Relaxed crystal structures

CaNiZnSi2 (I-4m2), relaxed in r2SCAN:
{"group": "I-4m2", "cell": {"a": 4.007, "c": 10.045}, "sites": [["Ca", "2a", 0, 0, 0], ["Ni", "2c", 0, 0.5, 0.25], ["Zn", "2d", 0, 0.5, 0.75], ["Si", "4e", 0, 0, 0.3814]]}

YNi2SiP (I4mm), relaxed in r2SCAN:
{"group": "I4mm", "cell": {"a": 3.887, "c": 9.457}, "sites": [["Y", "2a", 0, 0, 0], ["Ni", "4b", 0, 0.5, 0.2471], ["Si", "2a", 0, 0, 0.3732], ["P", "2a", 0, 0, 0.622]]}

SrNiZnSi2 (I-4m2), relaxed in PBEsol:
{"group": "I-4m2", "cell": {"a": 4.113, "c": 10.005}, "sites": [["Sr", "2a", 0, 0, 0], ["Ni", "2c", 0, 0.5, 0.25], ["Zn", "2d", 0, 0.5, 0.75], ["Si", "4e", 0, 0, 0.3767]]}

YbNiZnSi2 (I-4m2), relaxed in r2SCAN:
{"group": "I-4m2", "cell": {"a": 3.938, "c": 10.041}, "sites": [["Yb", "2a", 0, 0, 0], ["Ni", "2c", 0, 0.5, 0.25], ["Zn", "2d", 0, 0.5, 0.75], ["Si", "4e", 0, 0, 0.3834]]}
